Relaxed structures from a DFT study of SiFCH3 adsorbed on Si-terminated C49-TiSi2(021) (axes a < c < b)

They can include metastable forms and reference structures, such as a clean host or a free molecule. Learned potentials proposed many of the starting structures, and made any amorphous part.

A slab (CFH3Si61Ti30), relaxed in rev-vdW-DF2 with the first 50 atoms held:
96
Lattice="11.7086 0 0 -1.6479 11.592 0 0 0 25" pbc="T T F"
Si 1.822 2.099 6
Si 10.859 4.418 6
Si 8.188 6.736 6
Si 5.517 9.055 6
Si 2.845 11.373 6
Si 8.806 2.053 6.371
Si 6.135 4.371 6.371
Si 3.464 6.689 6.371
Si 0.793 9.008 6.371
Si 9.83 11.326 6.371
Ti 7.108 0.096 7.026
Ti 4.437 2.414 7.026
Ti 1.766 4.732 7.026
Ti -0.906 7.051 7.026
Ti 8.132 9.369 7.026
Ti 11.299 2.226 7.299
Ti 8.627 4.544 7.299
Ti 5.956 6.863 7.299
Ti 3.285 9.181 7.299
Ti 0.614 11.499 7.299
Si 9.6 0.269 7.954
Si 6.929 2.587 7.954
Si 4.258 4.906 7.954
Si 1.586 7.224 7.954
Si -1.085 9.543 7.954
Si 4.876 0.222 8.325
Si 2.205 2.541 8.325
Si -0.466 4.859 8.325
Si 8.571 7.177 8.325
Si 5.9 9.496 8.325
Si 0.732 0.844 9.162
Si 9.77 3.162 9.162
Si 7.098 5.481 9.162
Si 4.427 7.799 9.162
Si 1.756 10.117 9.162
Si 7.717 0.797 9.533
Si 5.045 3.115 9.533
Si 2.374 5.434 9.533
Si -0.297 7.752 9.533
Si 8.74 10.07 9.533
Ti 3.347 1.158 10.188
Ti 0.676 3.477 10.188
Ti 9.713 5.795 10.188
Ti 7.042 8.114 10.188
Ti 4.371 10.432 10.188
Ti 10.209 0.97 10.46
Ti 7.538 3.289 10.46
Ti 4.866 5.607 10.46
Ti 2.195 7.926 10.46
Ti -0.476 10.244 10.46
Si 5.851 1.336 11.129
Si 3.168 3.654 11.149
Si 0.5 5.98 11.127
Si 9.539 8.294 11.132
Si 6.863 10.611 11.129
Si 1.137 1.314 11.507
Si 10.182 3.651 11.51
Si 7.519 5.963 11.517
Si 4.846 8.281 11.515
Si 2.177 10.589 11.505
Si 8.716 1.951 12.315
Si 6.052 4.268 12.322
Si 3.374 6.589 12.32
Si 0.699 8.897 12.315
Si 9.755 11.246 12.396
Si 3.959 1.806 12.796
Si 1.23 4.168 12.808
Si 10.289 6.465 12.801
Si 7.623 8.785 12.788
Si 4.941 11.094 12.811
Ti 11.24 2.195 13.322
Ti 8.588 4.486 13.346
Ti 5.915 6.818 13.338
Ti 3.232 9.125 13.336
Ti 0.6 11.429 13.301
Ti 6.467 2.042 13.61
Ti 3.812 4.391 13.596
Ti 1.113 6.687 13.613
Ti 10.15 9.005 13.598
Ti 7.472 11.315 13.579
Si 2.156 2.488 14.287
Si 4.795 0.112 14.356
Si -0.579 4.792 14.362
Si 8.493 7.095 14.354
Si 5.827 9.401 14.352
Si 8.897 2.118 14.634
Si 6.227 4.465 14.638
Si 3.545 6.788 14.634
Si 0.853 9.107 14.629
Si 9.832 11.368 14.768
Si 0.933 1.437 15.99
F -0.062 2.418 16.835
H 1.11 11.574 16.882
C 2.037 0.689 17.314
H 2.586 1.493 17.826
H 1.408 0.164 18.049

A slab (CFH3Si61Ti30), relaxed in rev-vdW-DF2 with the first 50 atoms held:
96
Lattice="11.7086 0 0 -1.6479 11.592 0 0 0 25" pbc="T T F"
Si 1.822 2.099 6
Si 10.859 4.418 6
Si 8.188 6.736 6
Si 5.517 9.055 6
Si 2.845 11.373 6
Si 8.806 2.053 6.371
Si 6.135 4.371 6.371
Si 3.464 6.689 6.371
Si 0.793 9.008 6.371
Si 9.83 11.326 6.371
Ti 7.108 0.096 7.026
Ti 4.437 2.414 7.026
Ti 1.766 4.732 7.026
Ti -0.906 7.051 7.026
Ti 8.132 9.369 7.026
Ti 11.299 2.226 7.299
Ti 8.627 4.544 7.299
Ti 5.956 6.863 7.299
Ti 3.285 9.181 7.299
Ti 0.614 11.499 7.299
Si 9.6 0.269 7.954
Si 6.929 2.587 7.954
Si 4.258 4.906 7.954
Si 1.586 7.224 7.954
Si -1.085 9.543 7.954
Si 4.876 0.222 8.325
Si 2.205 2.541 8.325
Si -0.466 4.859 8.325
Si 8.571 7.177 8.325
Si 5.9 9.496 8.325
Si 0.732 0.844 9.162
Si 9.77 3.162 9.162
Si 7.098 5.481 9.162
Si 4.427 7.799 9.162
Si 1.756 10.117 9.162
Si 7.717 0.797 9.533
Si 5.045 3.115 9.533
Si 2.374 5.434 9.533
Si -0.297 7.752 9.533
Si 8.74 10.07 9.533
Ti 3.347 1.158 10.188
Ti 0.676 3.477 10.188
Ti 9.713 5.795 10.188
Ti 7.042 8.114 10.188
Ti 4.371 10.432 10.188
Ti 10.209 0.97 10.46
Ti 7.538 3.289 10.46
Ti 4.866 5.607 10.46
Ti 2.195 7.926 10.46
Ti -0.476 10.244 10.46
Si 5.842 1.345 11.134
Si 3.175 3.651 11.138
Si 0.5 5.973 11.135
Si 9.534 8.294 11.138
Si 6.876 10.61 11.134
Si 1.147 1.317 11.514
Si 10.19 3.646 11.511
Si 7.508 5.957 11.514
Si 4.826 8.245 11.488
Si 2.141 10.575 11.488
Si 8.721 1.954 12.31
Si 6.044 4.259 12.323
Si 3.365 6.563 12.323
Si 0.681 8.892 12.323
Si 9.732 11.22 12.323
Si 4.954 11.104 12.744
Si 3.932 1.847 12.837
Si 1.257 4.142 12.813
Si 10.29 6.464 12.813
Si 7.642 8.79 12.837
Ti 11.254 2.178 13.333
Ti 8.586 4.494 13.333
Ti 3.214 9.1 13.268
Ti 5.911 6.814 13.354
Ti 0.571 11.448 13.354
Ti 6.487 2.051 13.589
Ti 3.797 4.362 13.616
Ti 1.122 6.689 13.617
Ti 10.15 9.009 13.616
Ti 7.483 11.348 13.589
Si 4.778 0.013 14.314
Si 5.706 9.37 14.315
Si 2.121 2.446 14.37
Si -0.544 4.77 14.362
Si 8.489 7.081 14.37
Si 8.896 2.156 14.623
Si 6.224 4.465 14.636
Si 3.559 6.793 14.634
Si 0.882 9.117 14.635
Si 9.911 11.427 14.636
Si 4.558 10.649 15.986
F 7.145 0.141 16.761
H 3.081 8.915 17.021
C 3.743 9.71 17.389
H 4.519 9.262 18.028
H 3.154 10.408 18.003

A slab (CFH3Si61Ti30), relaxed in rev-vdW-DF2 with the first 50 atoms held:
96
Lattice="11.7086 0 0 -1.6479 11.592 0 0 0 25" pbc="T T F"
Si 1.822 2.099 6
Si 10.859 4.418 6
Si 8.188 6.736 6
Si 5.517 9.055 6
Si 2.845 11.373 6
Si 8.806 2.053 6.371
Si 6.135 4.371 6.371
Si 3.464 6.689 6.371
Si 0.793 9.008 6.371
Si 9.83 11.326 6.371
Ti 7.108 0.096 7.026
Ti 4.437 2.414 7.026
Ti 1.766 4.732 7.026
Ti -0.906 7.051 7.026
Ti 8.132 9.369 7.026
Ti 11.299 2.226 7.299
Ti 8.627 4.544 7.299
Ti 5.956 6.863 7.299
Ti 3.285 9.181 7.299
Ti 0.614 11.499 7.299
Si 9.6 0.269 7.954
Si 6.929 2.587 7.954
Si 4.258 4.906 7.954
Si 1.586 7.224 7.954
Si -1.085 9.543 7.954
Si 4.876 0.222 8.325
Si 2.205 2.541 8.325
Si -0.466 4.859 8.325
Si 8.571 7.177 8.325
Si 5.9 9.496 8.325
Si 0.732 0.844 9.162
Si 9.77 3.162 9.162
Si 7.098 5.481 9.162
Si 4.427 7.799 9.162
Si 1.756 10.117 9.162
Si 7.717 0.797 9.533
Si 5.045 3.115 9.533
Si 2.374 5.434 9.533
Si -0.297 7.752 9.533
Si 8.74 10.07 9.533
Ti 3.347 1.158 10.188
Ti 0.676 3.477 10.188
Ti 9.713 5.795 10.188
Ti 7.042 8.114 10.188
Ti 4.371 10.432 10.188
Ti 10.209 0.97 10.46
Ti 7.538 3.289 10.46
Ti 4.866 5.607 10.46
Ti 2.195 7.926 10.46
Ti -0.476 10.244 10.46
Si 5.842 1.343 11.135
Si 3.173 3.654 11.136
Si 0.501 5.973 11.135
Si 9.537 8.293 11.136
Si 6.874 10.609 11.135
Si 1.148 1.317 11.514
Si 10.189 3.646 11.512
Si 7.509 5.959 11.514
Si 4.825 8.25 11.49
Si 2.146 10.575 11.49
Si 8.718 1.951 12.309
Si 6.044 4.262 12.324
Si 3.367 6.567 12.323
Si 0.685 8.895 12.323
Si 9.735 11.221 12.324
Si 3.928 1.856 12.823
Si 1.256 4.143 12.815
Si 10.291 6.464 12.815
Si 7.651 8.787 12.823
Si 4.954 11.104 12.752
Ti 11.255 2.178 13.333
Ti 8.586 4.495 13.333
Ti 3.222 9.108 13.283
Ti 5.911 6.817 13.353
Ti 0.575 11.449 13.353
Ti 6.483 2.053 13.589
Ti 3.797 4.365 13.616
Ti 1.125 6.692 13.619
Ti 10.153 9.01 13.615
Ti 7.486 11.344 13.589
Si 4.778 0.044 14.313
Si 5.737 9.373 14.313
Si 2.124 2.446 14.368
Si -0.544 4.77 14.363
Si 8.488 7.084 14.369
Si 8.897 2.157 14.619
Si 6.224 4.468 14.637
Si 3.557 6.793 14.638
Si 0.882 9.115 14.638
Si 9.913 11.428 14.637
Si 4.45 10.524 15.986
F 3.531 9.465 16.826
H 7.608 0.674 16.938
C 5.295 11.497 17.346
H 6.177 0.384 17.975
H 5.882 10.806 17.971

A slab (CFH3Si61Ti30), relaxed in rev-vdW-DF2 with the first 50 atoms held:
96
Lattice="11.7086 0 0 -1.6479 11.592 0 0 0 25" pbc="T T F"
Si 1.822 2.099 6
Si 10.859 4.418 6
Si 8.188 6.736 6
Si 5.517 9.055 6
Si 2.845 11.373 6
Si 8.806 2.053 6.371
Si 6.135 4.371 6.371
Si 3.464 6.689 6.371
Si 0.793 9.008 6.371
Si 9.83 11.326 6.371
Ti 7.108 0.096 7.026
Ti 4.437 2.414 7.026
Ti 1.766 4.732 7.026
Ti -0.906 7.051 7.026
Ti 8.132 9.369 7.026
Ti 11.299 2.226 7.299
Ti 8.627 4.544 7.299
Ti 5.956 6.863 7.299
Ti 3.285 9.181 7.299
Ti 0.614 11.499 7.299
Si 9.6 0.269 7.954
Si 6.929 2.587 7.954
Si 4.258 4.906 7.954
Si 1.586 7.224 7.954
Si -1.085 9.543 7.954
Si 4.876 0.222 8.325
Si 2.205 2.541 8.325
Si -0.466 4.859 8.325
Si 8.571 7.177 8.325
Si 5.9 9.496 8.325
Si 0.732 0.844 9.162
Si 9.77 3.162 9.162
Si 7.098 5.481 9.162
Si 4.427 7.799 9.162
Si 1.756 10.117 9.162
Si 7.717 0.797 9.533
Si 5.045 3.115 9.533
Si 2.374 5.434 9.533
Si -0.297 7.752 9.533
Si 8.74 10.07 9.533
Ti 3.347 1.158 10.188
Ti 0.676 3.477 10.188
Ti 9.713 5.795 10.188
Ti 7.042 8.114 10.188
Ti 4.371 10.432 10.188
Ti 10.209 0.97 10.46
Ti 7.538 3.289 10.46
Ti 4.866 5.607 10.46
Ti 2.195 7.926 10.46
Ti -0.476 10.244 10.46
Si 5.843 1.337 11.133
Si 3.174 3.655 11.134
Si 0.5 5.973 11.119
Si 9.538 8.293 11.136
Si 6.868 10.61 11.133
Si 1.145 1.316 11.514
Si 10.166 3.618 11.5
Si 7.51 5.957 11.516
Si 4.847 8.277 11.514
Si 2.169 10.599 11.514
Si 8.707 1.938 12.327
Si 6.038 4.263 12.323
Si 3.384 6.581 12.323
Si 0.696 8.913 12.325
Si 9.736 11.213 12.324
Si 3.929 1.819 12.803
Si 1.252 4.152 12.83
Si 10.298 6.462 12.826
Si 7.614 8.783 12.803
Si 4.95 11.1 12.801
Ti 11.256 2.158 13.342
Ti 8.568 4.492 13.342
Ti 5.902 6.806 13.348
Ti 3.243 9.13 13.335
Ti 0.565 11.436 13.351
Ti 6.46 2.046 13.609
Ti 3.788 4.362 13.607
Ti 1.138 6.711 13.578
Ti 10.152 9.001 13.612
Ti 7.481 11.321 13.61
Si -0.635 4.662 14.343
Si 4.803 0.13 14.364
Si 2.138 2.431 14.356
Si 8.47 7.095 14.359
Si 5.819 9.41 14.364
Si 8.883 2.141 14.644
Si 6.212 4.458 14.639
Si 3.527 6.806 14.643
Si 0.905 9.086 14.645
Si 9.905 11.415 14.639
Si 0.498 6.068 15.982
F -0.637 6.89 16.817
H 2.071 4.359 16.875
C 1.41 5.118 17.317
H 2.024 5.817 17.906
H 0.695 4.63 17.995
